Relaxed surfaces of LuZr5Ge4 (Amm2)

Miller indices refer to the conventional cell with roughly a = 3.8 Å, b = 10.3 Å, c = 10.3 Å. A slab's termination, or an adsorbate's site, needn't be the most stable one. Unless it was free, the lattice is the bulk crystal's, which may come from another functional.

A (131) slab (12 Ge, 3 Lu and 15 Zr atoms, net moment 7.8 μB), relaxed in r2SCAN with the first 10 atoms held:
30
Lattice="8.1807 0 0 -3.4919 9.8993 0 0 0 21.7997" pbc="T T F"
Lu 0.231 2.458 10.082
Ge 2.308 7.092 10.184
Ge -2.657 9.495 10.25
Zr 3.237 1.16 10.514
Zr 3.45 4.454 10.529
Zr -0.491 7.777 10.472
Ge 5.572 2.683 10.768
Ge 0.656 5.144 10.815
Zr 2.705 9.745 10.927
Zr 4.676 7.267 11.718
Lu 1.939 0.165 7.659
Ge 4.105 4.735 7.697
Ge -0.879 7.237 7.672
Ge 7.29 0.242 8.085
Zr 1.338 5.505 8.112
Zr 1.414 8.779 8.145
Zr 5.21 2.089 8.221
Ge 2.479 2.896 8.323
Zr 4.485 7.367 8.525
Zr -1.764 5.047 9.213
Lu -1.519 4.763 12.617
Zr 1.29 0.207 12.779
Ge 0.565 9.388 12.768
Zr 1.607 3.411 12.901
Zr 1.66 6.718 12.878
Ge 7.324 1.944 13.089
Zr 4.445 2.212 13.174
Ge 3.842 5.001 13.326
Ge -1.119 7.502 13.278
Zr 3.105 9.316 13.876

A (131) slab (12 Ge, 3 Lu and 15 Zr atoms, net moment 7.9 μB), relaxed in r2SCAN with the first 12 atoms held:
30
Lattice="8.1807 0 0 -3.4919 9.8993 0 0 0 21.7997" pbc="T T F"
Zr 3.105 9.316 6.674
Ge 3.842 5.001 7.224
Ge -1.119 7.502 7.272
Zr 4.445 2.212 7.376
Ge 7.324 1.944 7.46
Zr 1.607 3.411 7.649
Zr 1.66 6.718 7.672
Zr 1.29 0.207 7.771
Ge 0.565 9.388 7.782
Lu -1.519 4.763 7.933
Zr 4.676 7.267 8.832
Zr 2.705 9.745 9.622
Ge 0.612 5.08 9.745
Ge 5.617 2.716 9.802
Zr 3.439 4.443 10.012
Zr 3.24 1.145 10.078
Zr -0.475 7.785 10.087
Ge 2.332 7.104 10.373
Ge -2.675 9.486 10.363
Lu 0.22 2.416 10.65
Zr -1.761 5.046 11.359
Zr 4.489 7.355 12.047
Zr 5.222 2.081 12.34
Ge 2.506 2.891 12.268
Zr 1.342 5.5 12.43
Zr 1.417 8.771 12.414
Ge 7.294 0.221 12.517
Lu 1.958 0.148 12.931
Ge 4.106 4.731 12.859
Ge -0.87 7.226 12.89

A (131) slab with CO added as an adsorbate (1 C, 12 Ge, 3 Lu, 1 O and 15 Zr atoms, net moment 5.9 μB), relaxed in r2SCAN with the first 19 atoms held:
32
Lattice="8.1807 0 0 -3.4919 9.8993 0 0 0 21.7997" pbc="T T F"
Lu 1.939 0.165 6.409
Ge 4.105 4.735 6.447
Ge -0.879 7.237 6.422
Ge 7.29 0.242 6.835
Zr 1.338 5.505 6.862
Zr 1.414 8.779 6.895
Zr 5.21 2.089 6.971
Ge 2.479 2.896 7.073
Zr 4.485 7.367 7.275
Zr -1.764 5.047 7.963
Lu 0.231 2.458 8.832
Ge 2.308 7.092 8.934
Ge -2.657 9.495 9
Zr -0.491 7.777 9.222
Zr 3.237 1.16 9.264
Zr 3.45 4.454 9.279
Ge 5.572 2.683 9.518
Ge 0.656 5.144 9.565
Zr 2.705 9.745 9.677
Zr 4.812 7.165 10.448
Lu -1.487 4.788 11.367
Ge 0.431 9.476 11.459
Zr 1.025 0.003 11.617
Zr 1.607 3.454 11.658
Zr 1.871 6.93 11.694
Ge 7.336 2.066 11.79
C 3.72 8.529 11.842
Zr 4.38 2.275 11.907
Ge 3.86 4.959 12.045
Ge -0.96 7.478 12.084
Zr 6.138 0.014 13.045
O 3.118 7.944 13.109

A (131) slab (12 Ge, 3 Lu and 15 Zr atoms, net moment 7.6 μB), relaxed in r2SCAN with the first 19 atoms held:
30
Lattice="8.1807 0 0 -3.4919 9.8993 0 0 0 21.7997" pbc="T T F"
Lu 1.939 0.165 6.409
Ge 4.105 4.735 6.447
Ge -0.879 7.237 6.422
Ge 7.29 0.242 6.835
Zr 1.338 5.505 6.862
Zr 1.414 8.779 6.895
Zr 5.21 2.089 6.971
Ge 2.479 2.896 7.073
Zr 4.485 7.367 7.275
Zr -1.764 5.047 7.963
Lu 0.231 2.458 8.832
Ge 2.308 7.092 8.934
Ge -2.657 9.495 9
Zr -0.491 7.777 9.222
Zr 3.237 1.16 9.264
Zr 3.45 4.454 9.279
Ge 5.572 2.683 9.518
Ge 0.656 5.144 9.565
Zr 2.705 9.745 9.677
Zr 4.657 7.333 10.662
Lu -1.526 4.772 11.369
Zr 1.289 0.217 11.543
Ge 0.563 9.395 11.517
Zr 1.603 3.409 11.648
Zr 1.651 6.724 11.644
Ge 7.318 1.954 11.84
Zr 4.44 2.219 11.921
Ge -1.092 7.497 12.048
Ge 3.833 4.991 12.098
Zr 3.078 9.35 12.656
